Relaxed surfaces of Nb (Pm-3n)

Miller indices refer to the conventional cell with roughly a = 5.3 Å. A slab's termination, or an adsorbate's site, needn't be the most stable one. Unless it was free, the lattice is the bulk crystal's, which may come from another functional.

A (210) slab (Nb80), relaxed in r2SCAN:
80
Lattice="10.5801 0 0 0 11.8289 0 0 0 26.6089" pbc="T T F"
Nb 0 0.27 7.599
Nb 5.29 4.792 8.253
Nb 0 4.935 8.258
Nb 2.601 3.516 8.485
Nb 7.979 3.516 8.485
Nb 2.416 0.371 8.601
Nb 8.164 0.371 8.601
Nb 2.65 6.138 8.648
Nb 7.93 6.138 8.648
Nb 3.987 9.414 8.786
Nb 6.593 9.414 8.786
Nb 1.262 9.622 8.761
Nb 9.318 9.622 8.761
Nb 5.29 2.514 9.308
Nb 0 2.468 9.354
Nb 5.29 7.003 9.676
Nb 0 7.066 9.661
Nb 5.29 11.81 10.141
Nb 0 0.029 10.491
Nb 2.624 1.837 10.866
Nb 7.956 1.837 10.866
Nb 2.659 7.608 10.857
Nb 7.921 7.608 10.857
Nb 1.323 4.694 10.982
Nb 3.966 4.683 10.997
Nb 6.614 4.683 10.997
Nb 9.257 4.694 10.982
Nb 2.668 10.657 10.977
Nb 7.912 10.657 10.977
Nb 5.29 9.421 11.48
Nb 0 9.418 11.553
Nb 5.29 2.302 12.109
Nb 0 2.356 12.238
Nb 5.29 7.042 12.688
Nb 0 7.082 12.685
Nb 1.325 0.005 13.344
Nb 9.255 0.005 13.344
Nb 2.656 2.989 13.33
Nb 7.924 2.989 13.33
Nb 2.645 5.914 13.304
Nb 7.935 5.914 13.304
Nb 2.634 8.84 13.279
Nb 7.946 8.84 13.279
Nb 3.965 11.824 13.264
Nb 6.615 11.824 13.264
Nb 5.29 4.747 13.923
Nb 0 4.787 13.921
Nb 5.29 9.473 14.371
Nb 0 9.527 14.499
Nb 0 2.408 15.128
Nb 5.29 2.411 15.056
Nb 2.622 1.172 15.632
Nb 7.958 1.172 15.632
Nb 1.324 7.146 15.611
Nb 3.967 7.135 15.626
Nb 6.613 7.135 15.626
Nb 9.256 7.146 15.611
Nb 2.666 9.992 15.742
Nb 7.914 9.992 15.742
Nb 2.631 4.221 15.752
Nb 7.949 4.221 15.752
Nb 5.29 11.8 16.118
Nb 0 0.019 16.468
Nb 0 4.826 16.933
Nb 5.29 4.763 16.948
Nb 0 9.315 17.301
Nb 5.29 9.361 17.255
Nb 4.028 2.207 17.848
Nb 6.552 2.207 17.848
Nb 1.303 2.414 17.823
Nb 9.277 2.414 17.823
Nb 2.64 5.691 17.96
Nb 7.94 5.691 17.96
Nb 2.874 11.458 18.008
Nb 7.706 11.458 18.008
Nb 2.689 8.313 18.124
Nb 7.891 8.313 18.124
Nb 5.29 6.894 18.351
Nb 0 7.037 18.356
Nb 5.29 11.559 19.01

A (211) slab (Nb40), relaxed in r2SCAN:
40
Lattice="7.4812 0 0 0 9.1626 0 0 0 24.4984" pbc="T T F"
Nb 2.303 3.95 7.739
Nb 5.178 8.532 7.739
Nb 7.379 2.89 7.9
Nb 0.103 7.472 7.9
Nb 1.816 0.54 8.099
Nb 5.665 5.121 8.099
Nb 4.547 2.34 8.59
Nb 2.934 6.921 8.59
Nb 6.55 0.742 9.608
Nb 0.931 5.324 9.608
Nb 1.797 2.251 10.088
Nb 3.736 4.571 10.05
Nb 5.685 6.832 10.088
Nb 3.745 9.152 10.05
Nb 6.569 3.753 10.638
Nb 0.913 8.334 10.638
Nb 4.64 2.299 11.684
Nb 2.841 6.88 11.684
Nb 0 1.527 12.249
Nb 1.911 3.818 12.249
Nb 0 6.108 12.249
Nb 5.57 8.399 12.249
Nb 2.841 0.755 12.814
Nb 4.64 5.336 12.814
Nb 6.569 3.883 13.861
Nb 0.913 8.464 13.861
Nb 5.685 0.803 14.41
Nb 3.736 3.065 14.448
Nb 1.797 5.384 14.41
Nb 3.745 7.646 14.448
Nb 0.931 2.312 14.89
Nb 6.55 6.893 14.89
Nb 2.934 0.714 15.909
Nb 4.547 5.296 15.909
Nb 5.665 2.514 16.399
Nb 1.816 7.096 16.399
Nb 0.103 0.164 16.599
Nb 7.379 4.745 16.599
Nb 2.303 3.685 16.76
Nb 5.178 8.266 16.76

A (110) slab (Nb24), relaxed in r2SCAN with the first 8 atoms held:
24
Lattice="5.29 0 0 0 7.4812 0 0 0 25.0667" pbc="T T F"
Nb 0 4.676 11.131
Nb 2.645 6.546 11.131
Nb 0 0 12.066
Nb 2.645 3.741 12.066
Nb 2.645 0.935 13.001
Nb 0 2.805 13.001
Nb 1.323 5.611 13.936
Nb 3.968 5.611 13.936
Nb 0 1.266 7.665
Nb 2.645 2.474 7.665
Nb 0 3.796 8.298
Nb 2.645 7.426 8.298
Nb 2.645 4.5 9.324
Nb 0 6.722 9.324
Nb 1.323 1.87 10.288
Nb 3.968 1.87 10.288
Nb 0 0.923 14.852
Nb 2.645 2.818 14.852
Nb 0 3.878 15.841
Nb 2.645 7.343 15.841
Nb 2.645 4.73 16.775
Nb 0 6.492 16.775
Nb 1.323 1.87 17.319
Nb 3.968 1.87 17.319

A (100) slab (Nb48), relaxed in r2SCAN:
48
Lattice="7.4812 0 0 0 7.4812 0 0 0 30.6501" pbc="T T F"
Nb 1.87 1.87 7.568
Nb 0.053 0.053 8.501
Nb 3.688 3.688 8.501
Nb 4.583 1.036 8.908
Nb 6.639 2.705 8.908
Nb 1.036 4.583 8.908
Nb 2.705 6.639 8.908
Nb 5.611 5.611 9.848
Nb 1.87 1.87 10.133
Nb 6.576 0.936 11.293
Nb 4.646 2.804 11.293
Nb 2.804 4.646 11.293
Nb 0.936 6.576 11.293
Nb 7.454 3.768 11.424
Nb 3.768 7.454 11.424
Nb 5.611 5.611 12.582
Nb 1.87 1.87 12.707
Nb 3.745 3.745 13.936
Nb 7.477 7.477 13.936
Nb 4.672 0.937 14.044
Nb 6.55 2.804 14.044
Nb 0.937 4.672 14.044
Nb 2.804 6.55 14.044
Nb 5.611 5.611 15.287
Nb 1.87 1.87 15.363
Nb 6.545 0.932 16.606
Nb 4.677 2.809 16.606
Nb 2.809 4.677 16.606
Nb 0.932 6.545 16.606
Nb 3.736 0.004 16.714
Nb 0.004 3.736 16.714
Nb 5.611 5.611 17.943
Nb 1.87 1.87 18.068
Nb 0.027 0.027 19.226
Nb 3.713 3.713 19.226
Nb 4.677 0.906 19.357
Nb 6.545 2.835 19.357
Nb 0.906 4.677 19.357
Nb 2.835 6.545 19.357
Nb 5.611 5.611 20.517
Nb 1.87 1.87 20.802
Nb 6.446 0.842 21.742
Nb 4.776 2.899 21.742
Nb 2.899 4.776 21.742
Nb 0.842 6.446 21.742
Nb 7.428 3.794 22.149
Nb 3.794 7.428 22.149
Nb 5.611 5.611 23.082

A (210) slab (Nb40), relaxed in r2SCAN with the first 16 atoms held:
40
Lattice="5.29 0 0 0 11.8289 0 0 0 26.0174" pbc="T T F"
Nb 0 4.732 10.939
Nb 0 9.463 11.53
Nb 0 2.366 12.122
Nb 2.645 1.183 12.713
Nb 2.645 4.14 12.713
Nb 1.323 7.097 12.713
Nb 3.968 7.097 12.713
Nb 2.645 10.055 12.713
Nb 0 0 13.304
Nb 0 4.732 13.896
Nb 0 9.463 14.487
Nb 1.323 2.366 15.079
Nb 3.968 2.366 15.079
Nb 2.645 5.323 15.079
Nb 2.645 8.28 15.079
Nb 2.645 11.237 15.079
Nb 0 0.172 7.674
Nb 2.645 10.741 7.884
Nb 2.645 1.478 8.025
Nb 1.339 4.752 8.226
Nb 3.951 4.752 8.226
Nb 2.645 7.487 8.155
Nb 0 9.647 8.753
Nb 0 2.355 9.114
Nb 0 7.137 9.599
Nb 2.645 8.992 10.225
Nb 2.645 2.914 10.323
Nb 1.32 0.032 10.403
Nb 3.97 0.032 10.403
Nb 2.645 5.963 10.403
Nb 0 7.044 15.632
Nb 0 11.815 16.338
Nb 0 4.562 16.746
Nb 1.255 9.301 17.301
Nb 4.035 9.301 17.301
Nb 2.645 0.857 17.357
Nb 2.645 6.643 17.437
Nb 2.645 3.532 17.547
Nb 0 2.105 17.792
Nb 0 6.826 18.397

A (221) slab (Nb96), relaxed in r2SCAN:
96
Lattice="11.8289 0 0 -4.7316 14.1947 0 0 0 25.3601" pbc="T T F"
Nb 1.204 0.268 7.494
Nb 6.357 13.184 7.617
Nb 3.376 2.588 7.708
Nb 8.286 0.673 8.218
Nb 2.495 4.916 8.334
Nb 5.684 7.996 8.257
Nb -2.654 11.74 8.384
Nb -0.027 11.972 8.353
Nb 5.457 4.45 8.456
Nb -0.154 4.557 8.457
Nb 3.497 11.728 8.496
Nb 8.182 8.728 8.844
Nb 10.623 1.561 8.869
Nb 5.878 1.949 9.037
Nb 3.496 9.039 9.106
Nb 3.47 0.362 9.197
Nb 8.357 3.813 9.196
Nb 1.06 7.414 9.217
Nb 6.088 10.884 9.209
Nb 1.185 2.388 9.658
Nb -1.268 9.524 9.662
Nb -1.591 6.342 9.928
Nb 7.143 6.305 9.881
Nb 1.77 13.324 9.97
Nb 4.204 6.301 10.13
Nb -3.997 13.425 10.145
Nb 4.837 13.375 10.099
Nb 1.139 10.269 10.461
Nb 3.572 3.186 10.578
Nb -1.195 3.597 10.847
Nb 8.19 1.774 10.873
Nb 1.287 5.344 10.924
Nb -1.153 12.458 10.945
Nb 5.898 8.875 10.996
Nb 8.254 10.661 10.972
Nb 5.94 3.945 11.343
Nb 3.578 10.984 11.327
Nb -0.003 7.878 11.748
Nb 8.85 7.869 11.706
Nb 5.326 0.82 11.755
Nb 11.217 0.797 11.847
Nb 3 7.923 11.806
Nb 2.368 0.796 11.859
Nb 8.264 4.805 12.151
Nb 5.898 11.836 12.345
Nb 1.188 12.211 12.604
Nb 1.192 3.364 12.687
Nb 5.942 6.889 12.675
Nb -1.211 10.46 12.685
Nb 3.54 13.985 12.673
Nb 3.543 5.138 12.756
Nb -1.166 5.513 13.015
Nb -3.533 12.544 13.209
Nb 7.095 2.359 13.501
Nb 10.075 2.357 13.514
Nb 4.137 2.334 13.605
Nb 1.731 9.426 13.554
Nb 4.735 9.471 13.612
Nb 7.71 9.48 13.654
Nb 1.153 6.365 14.033
Nb -1.208 13.404 14.017
Nb 5.885 4.891 14.415
Nb 8.306 6.688 14.388
Nb -1.166 8.474 14.364
Nb 3.445 12.005 14.436
Nb 1.273 1.38 14.487
Nb 5.926 13.752 14.513
Nb 1.159 14.163 14.783
Nb 3.593 7.08 14.899
Nb 8.728 3.924 15.215
Nb 0.527 11.048 15.23
Nb -0.105 3.974 15.261
Nb 2.961 4.025 15.39
Nb 6.322 11.007 15.432
Nb -2.411 11.044 15.479
Nb 8.278 0.767 15.702
Nb 6 7.825 15.698
Nb 3.671 9.935 16.143
Nb 5.993 2.792 16.163
Nb -1.356 6.465 16.151
Nb -3.625 13.536 16.164
Nb 3.586 1.206 16.323
Nb 1.236 8.31 16.254
Nb 10.669 1.594 16.491
Nb 8.378 8.621 16.516
Nb 1.234 5.621 16.865
Nb 4.886 12.792 16.903
Nb -0.726 12.899 16.904
Nb 4.758 5.377 17.007
Nb 7.386 5.609 16.976
Nb 2.237 12.433 17.026
Nb 1.177 2.482 17.142
Nb -0.953 9.353 17.103
Nb 6.087 0.567 17.652
Nb 10.204 4.165 17.743
Nb 8.259 2.887 17.866

A (320) slab (Nb56), relaxed in r2SCAN with the first 19 atoms held:
56
Lattice="5.29 0 0 0 19.0735 0 0 0 25.0503" pbc="T T F"
Nb 2.645 2.201 10.691
Nb 2.645 18.34 11.058
Nb 2.645 15.406 11.425
Nb 0 2.934 11.792
Nb 0 7.703 11.792
Nb 1.323 12.471 11.792
Nb 3.968 12.471 11.792
Nb 0 17.24 11.792
Nb 2.645 9.537 12.158
Nb 2.645 6.602 12.525
Nb 2.645 3.668 12.892
Nb 1.323 0.734 13.259
Nb 3.968 0.734 13.259
Nb 0 5.502 13.259
Nb 0 10.27 13.259
Nb 0 15.039 13.259
Nb 2.645 16.873 13.626
Nb 2.645 13.938 13.992
Nb 2.645 11.004 14.359
Nb 0 0.258 7.578
Nb 0 4.958 7.636
Nb 1.166 9.701 7.75
Nb 4.124 9.701 7.75
Nb 2.645 6.269 7.89
Nb 2.645 3.614 8.039
Nb 2.645 0.55 8.541
Nb 0 7.285 8.852
Nb 0 12.305 8.906
Nb 0 2.712 8.967
Nb 1.265 16.981 8.993
Nb 4.025 16.981 8.993
Nb 2.645 13.832 9.255
Nb 2.645 11.114 9.58
Nb 2.645 8.036 9.891
Nb 0 14.643 10.248
Nb 0 0.367 10.317
Nb 1.332 5.112 10.366
Nb 3.958 5.112 10.366
Nb 0 9.966 10.412
Nb 0 3.164 14.649
Nb 1.318 8.031 14.608
Nb 3.972 8.031 14.608
Nb 0 17.613 14.76
Nb 0 12.819 14.853
Nb 2.645 5.257 15.075
Nb 2.645 2.253 15.549
Nb 2.645 18.608 15.721
Nb 0 0.894 15.965
Nb 0 10.423 16.011
Nb 1.314 15.346 15.985
Nb 3.976 15.346 15.985
Nb 0 5.812 16.213
Nb 2.645 12.584 16.356
Nb 2.645 9.463 16.94
Nb 2.645 6.985 17.095
Nb 0 8.162 17.297

A (310) slab (Nb112), relaxed in r2SCAN:
112
Lattice="5.29 0 0 0 33.4571 0 0 0 26.49" pbc="T T F"
Nb 1.301 30.872 7.798
Nb 3.989 30.872 7.798
Nb 2.645 0.143 8.027
Nb 2.645 17.212 7.985
Nb 0 4.618 8.134
Nb 2.645 19.989 8.15
Nb 0 21.346 8.096
Nb 2.645 3.332 8.178
Nb 0 28.446 8.193
Nb 0 11.895 8.464
Nb 2.645 5.836 8.646
Nb 2.645 22.596 8.608
Nb 0 2.161 8.91
Nb 0 18.872 8.869
Nb 1.26 9.265 9.227
Nb 4.031 9.265 9.227
Nb 1.295 26.017 9.212
Nb 3.995 26.017 9.212
Nb 2.645 11.862 9.466
Nb 2.645 15.022 9.544
Nb 0 16.456 9.527
Nb 2.645 28.726 9.503
Nb 0 33.04 9.45
Nb 0 23.352 9.701
Nb 0 6.622 9.764
Nb 2.645 31.749 10.051
Nb 2.645 1.315 10.295
Nb 0 13.907 10.365
Nb 2.645 18.009 10.37
Nb 0 30.461 10.433
Nb 1.318 4.139 10.829
Nb 3.972 4.139 10.829
Nb 1.328 20.875 10.769
Nb 3.962 20.875 10.769
Nb 2.645 7.043 11.036
Nb 2.645 23.753 10.985
Nb 0 11.328 11.158
Nb 0 27.949 11.169
Nb 0 1.585 11.648
Nb 2.645 10.034 11.626
Nb 0 18.413 11.723
Nb 2.645 26.719 11.656
Nb 0 8.746 11.924
Nb 2.645 13.076 11.866
Nb 0 25.429 11.886
Nb 2.645 29.636 12.089
Nb 1.353 15.916 12.288
Nb 3.937 15.916 12.288
Nb 1.307 32.534 12.478
Nb 3.983 32.534 12.478
Nb 0 22.952 12.729
Nb 0 6.261 12.771
Nb 2.645 2.104 12.876
Nb 2.645 18.882 12.875
Nb 2.645 5.019 13.245
Nb 0 13.489 13.203
Nb 2.645 21.747 13.245
Nb 0 30.005 13.287
Nb 2.645 7.933 13.614
Nb 2.645 24.612 13.615
Nb 0 3.776 13.719
Nb 0 20.542 13.761
Nb 1.307 10.96 14.012
Nb 3.983 10.96 14.012
Nb 1.353 27.579 14.202
Nb 3.937 27.579 14.202
Nb 2.645 13.858 14.401
Nb 0 1.291 14.566
Nb 0 18.065 14.604
Nb 2.645 30.419 14.624
Nb 0 8.452 14.842
Nb 2.645 16.775 14.834
Nb 0 25.081 14.767
Nb 2.645 0.003 14.864
Nb 0 15.545 15.321
Nb 0 32.167 15.332
Nb 2.645 2.994 15.454
Nb 2.645 19.742 15.505
Nb 1.318 5.898 15.661
Nb 3.972 5.898 15.661
Nb 1.328 22.619 15.721
Nb 3.962 22.619 15.721
Nb 0 13.033 16.057
Nb 2.645 25.485 16.12
Nb 0 29.587 16.125
Nb 2.645 8.722 16.195
Nb 2.645 11.745 16.439
Nb 0 3.416 16.726
Nb 0 20.142 16.789
Nb 2.645 28.473 16.946
Nb 0 10.454 17.04
Nb 2.645 14.769 16.987
Nb 0 27.039 16.962
Nb 2.645 31.633 17.024
Nb 1.26 0.772 17.263
Nb 4.031 0.772 17.263
Nb 1.295 17.477 17.278
Nb 3.995 17.477 17.278
Nb 0 7.876 17.58
Nb 0 24.622 17.621
Nb 2.645 4.201 17.844
Nb 2.645 20.898 17.882
Nb 0 31.6 18.026
Nb 2.645 6.705 18.312
Nb 0 15.049 18.297
Nb 2.645 23.505 18.34
Nb 0 5.419 18.356
Nb 0 22.148 18.394
Nb 2.645 9.894 18.463
Nb 2.645 26.282 18.505
Nb 1.301 12.622 18.692
Nb 3.989 12.622 18.692

A (310) slab (Nb56), relaxed in r2SCAN with the first 20 atoms held:
56
Lattice="5.29 0 0 0 16.7286 0 0 0 26.0718" pbc="T T F"
Nb 2.645 5.019 11.154
Nb 0 13.383 11.154
Nb 0 3.764 11.572
Nb 2.645 7.946 11.572
Nb 1.323 10.874 11.99
Nb 3.968 10.874 11.99
Nb 0 1.255 12.409
Nb 2.645 13.801 12.409
Nb 2.645 0 12.827
Nb 0 8.364 12.827
Nb 2.645 2.927 13.245
Nb 0 15.474 13.245
Nb 1.323 5.855 13.663
Nb 3.968 5.855 13.663
Nb 2.645 8.782 14.081
Nb 0 12.965 14.081
Nb 0 3.346 14.5
Nb 2.645 11.71 14.5
Nb 0 10.455 14.918
Nb 2.645 14.637 14.918
Nb 2.645 12.201 7.579
Nb 2.645 15.042 7.742
Nb 0 16.395 7.697
Nb 0 6.988 8.089
Nb 2.645 0.899 8.227
Nb 0 13.885 8.396
Nb 1.247 4.306 8.8
Nb 4.043 4.306 8.8
Nb 2.645 6.919 9.057
Nb 0 11.432 9.1
Nb 2.645 9.971 9.209
Nb 0 1.666 9.371
Nb 2.645 12.965 9.934
Nb 0 8.912 10.025
Nb 1.325 15.885 10.355
Nb 3.965 15.885 10.355
Nb 2.645 2.045 10.628
Nb 0 6.307 10.782
Nb 1.319 0.796 15.261
Nb 3.971 0.796 15.261
Nb 0 7.938 15.7
Nb 2.645 3.621 15.856
Nb 2.645 6.656 16.1
Nb 0 15.033 16.238
Nb 2.645 9.679 16.643
Nb 0 5.355 16.696
Nb 1.281 12.415 16.857
Nb 4.009 12.415 16.857
Nb 0 2.744 17.212
Nb 2.645 15.751 17.384
Nb 0 0.244 17.93
Nb 2.645 1.543 17.922
Nb 0 9.961 17.918
Nb 2.645 4.804 18.104
Nb 1.296 7.537 18.342
Nb 3.994 7.537 18.342

A (100) slab (Nb24), relaxed in r2SCAN with the first 8 atoms held:
24
Lattice="5.29 0 0 0 5.29 0 0 0 29.3276" pbc="T T F"
Nb 0 2.645 12.68
Nb 0 0 14.003
Nb 2.645 1.323 14.003
Nb 2.645 3.968 14.003
Nb 0 2.645 15.325
Nb 1.323 0 16.648
Nb 3.968 0 16.648
Nb 2.645 2.645 16.648
Nb 0 2.645 7.575
Nb 0 0 8.443
Nb 2.645 1.351 8.88
Nb 2.645 3.939 8.88
Nb 0 2.645 10.046
Nb 1.298 0 11.325
Nb 3.992 0 11.325
Nb 2.645 2.645 11.415
Nb 0 2.645 17.99
Nb 0 0 19.261
Nb 2.645 1.339 19.287
Nb 2.645 3.951 19.287
Nb 0 2.645 20.719
Nb 1.392 0 21.683
Nb 3.898 0 21.683
Nb 2.645 2.645 21.981

A (311) slab (Nb56), relaxed in r2SCAN with the first 20 atoms held:
56
Lattice="7.4812 0 0 3.7406 12.4062 0 0 0 25.5463" pbc="T T F"
Nb 3.741 3.384 10.979
Nb 6.546 2.538 11.378
Nb 5.611 5.639 11.378
Nb 6.546 8.741 11.378
Nb 3.741 7.895 11.776
Nb 4.676 0.846 12.175
Nb 8.416 7.049 12.175
Nb 9.352 10.151 12.175
Nb 0 0 12.574
Nb 1.87 2.256 12.973
Nb 2.805 5.357 12.973
Nb 6.546 11.56 12.973
Nb 7.481 4.511 13.371
Nb 4.676 3.665 13.77
Nb 5.611 6.767 13.77
Nb 4.676 9.869 13.77
Nb 7.481 9.023 14.169
Nb 6.546 1.974 14.568
Nb 2.805 8.177 14.568
Nb 9.352 11.278 14.568
Nb 9.477 8.007 7.569
Nb 3.744 10.119 7.678
Nb 8.184 4.851 7.77
Nb 8.683 11.08 7.788
Nb 5.557 12.109 8.323
Nb 2.564 3.209 8.419
Nb 6.597 9.341 8.362
Nb 7.368 2.216 8.506
Nb 4.522 1.45 9.144
Nb 5.683 4.306 9.068
Nb 4.669 7.746 9.091
Nb 7.531 6.757 9.3
Nb 2.838 5.961 9.744
Nb 9.418 9.053 9.819
Nb 10.29 12.145 9.817
Nb 7.456 11.294 10.214
Nb 1.782 1.149 10.522
Nb 8.423 4.247 10.646
Nb 4.638 10.392 10.589
Nb 3.692 1.13 14.959
Nb 0.897 0.269 15.294
Nb 8.422 6.473 15.263
Nb 1.803 3.446 15.381
Nb 3.787 5.654 15.84
Nb 6.549 4.671 16.042
Nb 6.651 10.91 16.004
Nb 5.63 8.082 16.194
Nb 3.819 10.256 16.659
Nb 5.638 0.233 16.793
Nb 4.541 2.986 16.785
Nb 8.577 9.166 16.825
Nb 2.234 1.246 17.36
Nb 7.416 2.394 17.43
Nb 2.785 7.492 17.474
Nb 1.728 4.797 17.7
Nb 7.437 6.565 17.891

A (221) slab (Nb48), relaxed in r2SCAN with the first 20 atoms held:
48
Lattice="7.4812 0 0 3.7406 11.2219 0 0 0 24.9192" pbc="T T F"
Nb 5.611 4.364 10.476
Nb 3.741 0 10.917
Nb 2.805 2.805 10.917
Nb 8.416 8.416 10.917
Nb 5.611 6.858 11.358
Nb 7.481 2.494 11.798
Nb 8.416 5.299 11.798
Nb 10.287 10.91 11.798
Nb 5.611 9.352 12.239
Nb 4.676 2.182 12.68
Nb 3.741 4.987 12.68
Nb 2.805 7.793 12.68
Nb 1.87 0.623 13.121
Nb 6.546 4.676 13.562
Nb 7.481 7.481 13.562
Nb 8.416 10.287 13.562
Nb 1.87 3.117 14.003
Nb 6.546 1.559 14.443
Nb 4.676 7.17 14.443
Nb 3.741 9.975 14.443
Nb 7.718 1.205 7.449
Nb 4.532 10.155 7.597
Nb 6.069 4.014 7.675
Nb 9.391 7.926 8.211
Nb 3.083 1.071 8.331
Nb 3.591 3.882 8.274
Nb 4.972 6.631 8.439
Nb 9.413 10.523 8.815
Nb 7.495 6.173 9.071
Nb 6.604 9.176 9.144
Nb 8.27 3.35 9.159
Nb 5.594 1.819 9.593
Nb 3.809 8.782 10
Nb 0.993 0.421 10.095
Nb 2.863 5.938 10.077
Nb 1.906 5.651 14.888
Nb 4.641 4.06 15.319
Nb 3.669 1.195 15.393
Nb 6.514 9.511 15.372
Nb 9.353 8.19 15.665
Nb 0.927 0.908 16.158
Nb 6.716 6.688 16.186
Nb 7.509 3.839 16.254
Nb 9.382 10.673 16.494
Nb 2.484 3.241 16.838
Nb 4.433 8.706 16.924
Nb 3.85 6.294 16.977
Nb 5.657 2.035 17.074
